Relaxed structures: I4/mmm Sm2O2Te(101) on P63/mmc MoTe2(0001)

4 cells of Sm2O2Te(101) on 10 of MoTe2(0001), with [11-1] along [11-20]; the film is strained by +3.6% and −0.9% in the plane and +1.0% along its normal. The learned potential PET-MAD placed the film on the substrate, for up to three pairs of terminations. DFT then relaxed up to 6 Å on each side of the interface, with the rest of the substrate held and the rest of the film rigid, and the same atoms of each slab alone.

The interface (40 Mo, 40 O, 40 Sm and 100 Te atoms), relaxed in r2SCAN+rVV10:
220
Lattice="-7.0916 0 0 -1.7729 -15.3538 0 0 0 60.48" pbc="T T F"
Te -7.097 -14.33 7.877
Te -3.551 -14.33 7.877
Te -5.324 -11.259 7.877
Te -1.778 -11.259 7.877
Te -7.097 -8.189 7.877
Te -3.551 -8.189 7.877
Te -5.324 -5.118 7.877
Te -1.778 -5.118 7.877
Te -7.097 -2.047 7.877
Te -3.551 -2.047 7.877
Mo -5.326 -13.306 9.667
Mo -1.78 -13.306 9.667
Mo -7.099 -10.235 9.667
Mo -3.553 -10.235 9.667
Mo -5.326 -7.164 9.667
Mo -1.78 -7.164 9.667
Mo -7.099 -4.094 9.667
Mo -3.553 -4.094 9.667
Mo -5.326 -1.023 9.667
Mo -1.78 -1.023 9.667
Te -7.098 -14.33 11.461
Te -3.552 -14.33 11.461
Te -5.325 -11.26 11.461
Te -1.779 -11.26 11.461
Te -7.098 -8.189 11.461
Te -3.552 -8.189 11.461
Te -5.325 -5.118 11.461
Te -1.779 -5.118 11.461
Te -7.097 -2.047 11.461
Te -3.552 -2.047 11.461
Te -5.319 -13.307 14.938
Te -1.773 -13.307 14.938
Te -7.092 -10.236 14.938
Te -3.546 -10.236 14.938
Te -5.319 -7.165 14.938
Te -1.773 -7.165 14.938
Te -7.092 -4.094 14.938
Te -3.546 -4.094 14.938
Te -5.319 -1.024 14.938
Te -1.773 -1.024 14.938
Mo -7.092 -14.33 16.734
Mo -3.546 -14.33 16.734
Mo -5.319 -11.259 16.734
Mo -1.773 -11.259 16.734
Mo -7.092 -8.189 16.734
Mo -3.546 -8.189 16.734
Mo -5.319 -5.118 16.734
Mo -1.773 -5.118 16.734
Mo -7.092 -2.047 16.734
Mo -3.546 -2.047 16.734
Te -5.319 -13.307 18.529
Te -1.773 -13.307 18.529
Te -7.092 -10.236 18.529
Te -3.546 -10.236 18.529
Te -5.319 -7.165 18.529
Te -1.773 -7.165 18.529
Te -7.092 -4.094 18.529
Te -3.546 -4.094 18.529
Te -5.319 -1.024 18.529
Te -1.773 -1.024 18.529
Te -7.092 -14.33 22.058
Te -3.546 -14.33 22.058
Te -5.319 -11.259 22.058
Te -1.773 -11.259 22.058
Te -7.092 -8.189 22.058
Te -3.546 -8.189 22.058
Te -5.319 -5.118 22.058
Te -1.773 -5.118 22.058
Te -7.092 -2.047 22.058
Te -3.546 -2.047 22.058
Mo -5.319 -13.307 23.854
Mo -1.773 -13.307 23.854
Mo -7.092 -10.236 23.854
Mo -3.546 -10.236 23.854
Mo -5.319 -7.165 23.854
Mo -1.773 -7.165 23.854
Mo -7.092 -4.094 23.854
Mo -3.546 -4.094 23.854
Mo -5.319 -1.024 23.854
Mo -1.773 -1.024 23.854
Te -7.092 -14.33 25.649
Te -3.546 -14.33 25.649
Te -5.319 -11.259 25.649
Te -1.773 -11.259 25.649
Te -7.092 -8.189 25.649
Te -3.546 -8.189 25.649
Te -5.319 -5.118 25.649
Te -1.773 -5.118 25.649
Te -7.092 -2.047 25.649
Te -3.546 -2.047 25.649
Te -7.088 -10.236 29.136
Te -3.548 -10.235 29.107
Te -5.33 -7.141 29.093
Te -1.795 -7.148 29.12
Te -7.096 -4.071 29.13
Te -3.56 -4.074 29.14
Te -5.295 -13.316 29.164
Te -1.77 -13.316 29.155
Te -5.32 -1.02 29.169
Te -1.759 -1.019 29.166
Mo -1.798 -11.251 30.923
Mo -5.286 -11.242 30.93
Mo -7.08 -8.15 30.893
Mo -3.594 -8.193 30.9
Mo -5.347 -5.125 30.924
Mo -1.771 -5.091 30.912
Mo -3.532 -2.037 30.946
Mo -7.083 -14.318 30.95
Mo -3.524 -14.341 30.978
Mo -7.096 -2.063 30.97
Te -7.088 -10.199 32.648
Te -1.806 -7.173 32.648
Te -5.296 -13.274 32.718
Te -1.755 -13.278 32.749
Te -3.542 -10.205 32.745
Te -5.333 -7.16 32.738
Te -3.57 -4.115 32.703
Te -5.314 -1.021 32.735
Te -7.096 -4.117 32.758
Te -1.76 -1.034 32.772
Sm -6.767 -13.468 35.729
Sm -2.243 -5.756 35.716
Sm -3.593 -1.944 35.687
Sm -8.08 -9.604 35.758
O -5.176 -15.061 35.851
O -6.516 -11.237 35.878
O -7.77 -7.379 35.887
O -2 -3.525 35.861
Te -3.923 -8.371 36.739
Te -5.242 -4.556 36.733
Te -2.644 -12.212 36.774
Te -6.623 -0.712 36.768
O -6.094 -13.238 37.793
O -7.394 -9.387 37.814
O -1.625 -5.541 37.798
O -2.986 -1.716 37.776
Sm -4.421 -14.805 37.984
Sm -5.739 -10.976 37.994
Sm -7.048 -7.122 38.018
Sm -1.299 -3.272 38.008
Sm -7.702 -13.787 39.305
Sm -1.932 -9.945 39.305
Sm -3.251 -6.101 39.293
Sm -4.591 -2.267 39.293
O -5.996 -15.344 39.635
O -7.326 -11.507 39.638
O -1.56 -7.662 39.639
O -2.89 -3.822 39.636
Te -3.702 -12.516 40.559
Te -5.032 -8.678 40.559
Te -6.361 -4.839 40.559
Te -0.599 -1.001 40.559
O -7.215 -13.569 41.514
O -1.453 -9.73 41.514
O -2.783 -5.892 41.514
O -4.112 -2.053 41.514
Sm -5.555 -15.284 41.894
Sm -6.885 -11.446 41.894
Sm -1.123 -7.607 41.894
Sm -2.453 -3.769 41.894
Sm -1.68 -13.927 43.079
Sm -3.01 -10.089 43.079
Sm -4.34 -6.25 43.079
Sm -5.67 -2.412 43.079
O -8.444 -11.804 43.456
O -2.682 -7.966 43.456
O -4.012 -4.127 43.456
O -5.341 -0.289 43.456
Te -4.861 -12.862 44.404
Te -6.191 -9.024 44.404
Te -7.521 -5.186 44.404
Te -1.759 -1.347 44.404
O -8.374 -13.915 45.359
O -2.613 -10.076 45.359
O -3.942 -6.238 45.359
O -5.272 -2.399 45.359
Sm -8.044 -11.792 45.738
Sm -2.283 -7.954 45.738
Sm -3.612 -4.115 45.738
Sm -4.942 -0.277 45.738
Sm -2.84 -14.273 46.923
Sm -4.17 -10.435 46.923
Sm -5.499 -6.596 46.923
Sm -6.829 -2.758 46.923
O -2.512 -12.15 47.3
O -3.841 -8.312 47.3
O -5.171 -4.473 47.3
O -6.501 -0.635 47.3
Te -6.021 -13.209 48.248
Te -7.351 -9.37 48.248
Te -1.589 -5.532 48.248
Te -2.919 -1.693 48.248
O -2.414 -14.206 49.11
O -3.744 -10.368 49.11
O -5.073 -6.529 49.11
O -6.403 -2.691 49.11
Sm -2.082 -11.942 49.42
Sm -3.412 -8.104 49.42
Sm -4.742 -4.266 49.42
Sm -6.071 -0.427 49.42
Sm -3.962 -14.733 50.676
Sm -5.291 -10.894 50.676
Sm -6.621 -7.056 50.676
Sm -0.859 -3.217 50.676
O -3.7 -12.487 50.868
O -5.029 -8.649 50.868
O -6.359 -4.81 50.868
O -0.597 -0.972 50.868
Te -7.232 -13.361 51.934
Te -1.471 -9.522 51.934
Te -2.8 -5.684 51.934
Te -4.13 -1.845 51.934
O -3.228 -14.464 52.786
Sm -3.034 -12.254 52.835
O -4.557 -10.626 52.786
Sm -4.364 -8.415 52.835
O -5.887 -6.787 52.786
Sm -5.694 -4.577 52.835
O -7.217 -2.949 52.786
Sm -7.023 -0.738 52.835

The strained slab of I4/mmm Sm2O2Te(101) alone (40 O, 40 Sm and 20 Te atoms), relaxed in r2SCAN+rVV10:
100
Lattice="-7.0916 0 0 -1.7729 -15.3538 0 0 0 30.24" pbc="T T F"
O -5.202 -15.058 6.547
Sm -6.787 -13.456 6.488
O -6.531 -11.22 6.547
Sm -8.117 -9.618 6.488
O -7.861 -7.381 6.547
Sm -2.355 -5.779 6.488
O -2.099 -3.543 6.547
Sm -3.685 -1.941 6.488
Te -2.612 -12.252 7.469
Te -3.941 -8.413 7.469
Te -5.271 -4.575 7.469
Te -6.601 -0.736 7.469
O -6.102 -13.221 8.507
O -7.431 -9.382 8.507
O -1.669 -5.544 8.507
O -2.999 -1.705 8.507
Sm -4.431 -14.791 8.711
Sm -5.76 -10.953 8.711
Sm -7.09 -7.115 8.711
Sm -1.328 -3.276 8.711
Sm -7.733 -13.775 10.022
Sm -1.971 -9.936 10.022
Sm -3.301 -6.098 10.022
Sm -4.631 -2.259 10.022
O -6.019 -15.329 10.34
O -7.349 -11.491 10.341
O -1.587 -7.653 10.34
O -2.917 -3.814 10.34
Te -3.735 -12.504 11.273
Te -5.064 -8.665 11.273
Te -6.394 -4.827 11.273
Te -0.632 -0.989 11.273
O -7.248 -13.556 12.228
O -1.486 -9.718 12.228
O -2.815 -5.879 12.228
O -4.145 -2.041 12.228
Sm -5.588 -15.272 12.608
Sm -6.918 -11.434 12.608
Sm -1.156 -7.595 12.608
Sm -2.485 -3.757 12.608
Sm -1.713 -13.915 13.793
Sm -3.043 -10.076 13.793
Sm -4.372 -6.238 13.793
Sm -5.702 -2.399 13.793
O -1.385 -11.792 14.17
O -2.715 -7.953 14.17
O -4.044 -4.115 14.17
O -5.374 -0.276 14.17
Te -4.894 -12.85 15.118
Te -6.224 -9.012 15.118
Te -7.554 -5.173 15.118
Te -1.792 -1.335 15.118
O -8.407 -13.902 16.072
O -2.645 -10.064 16.072
O -3.975 -6.225 16.072
O -5.305 -2.387 16.072
Sm -8.077 -11.78 16.452
Sm -2.315 -7.941 16.452
Sm -3.645 -4.103 16.452
Sm -4.974 -0.264 16.452
Sm -2.873 -14.261 17.637
Sm -4.202 -10.422 17.637
Sm -5.532 -6.584 17.637
Sm -6.862 -2.745 17.637
O -2.545 -12.138 18.014
O -3.874 -8.3 18.014
O -5.204 -4.461 18.014
O -6.534 -0.623 18.014
Te -6.054 -13.196 18.962
Te -7.383 -9.358 18.962
Te -1.621 -5.519 18.962
Te -2.951 -1.681 18.962
O -2.447 -14.194 19.824
O -3.776 -10.356 19.824
O -5.106 -6.517 19.824
O -6.436 -2.679 19.824
Sm -2.115 -11.93 20.133
Sm -3.445 -8.092 20.133
Sm -4.774 -4.253 20.133
Sm -6.104 -0.415 20.133
Sm -3.994 -14.72 21.39
Sm -5.324 -10.882 21.39
Sm -6.654 -7.043 21.39
Sm -0.892 -3.205 21.39
O -3.732 -12.475 21.582
O -5.062 -8.636 21.582
O -6.392 -4.798 21.582
O -0.63 -0.959 21.582
Te -7.265 -13.348 22.648
Te -1.503 -9.51 22.648
Te -2.833 -5.671 22.648
Te -4.163 -1.833 22.648
O -3.26 -14.452 23.499
Sm -3.067 -12.241 23.549
O -4.59 -10.613 23.499
Sm -4.397 -8.403 23.549
O -5.92 -6.775 23.499
Sm -5.726 -4.564 23.549
O -7.249 -2.936 23.499
Sm -7.056 -0.726 23.549
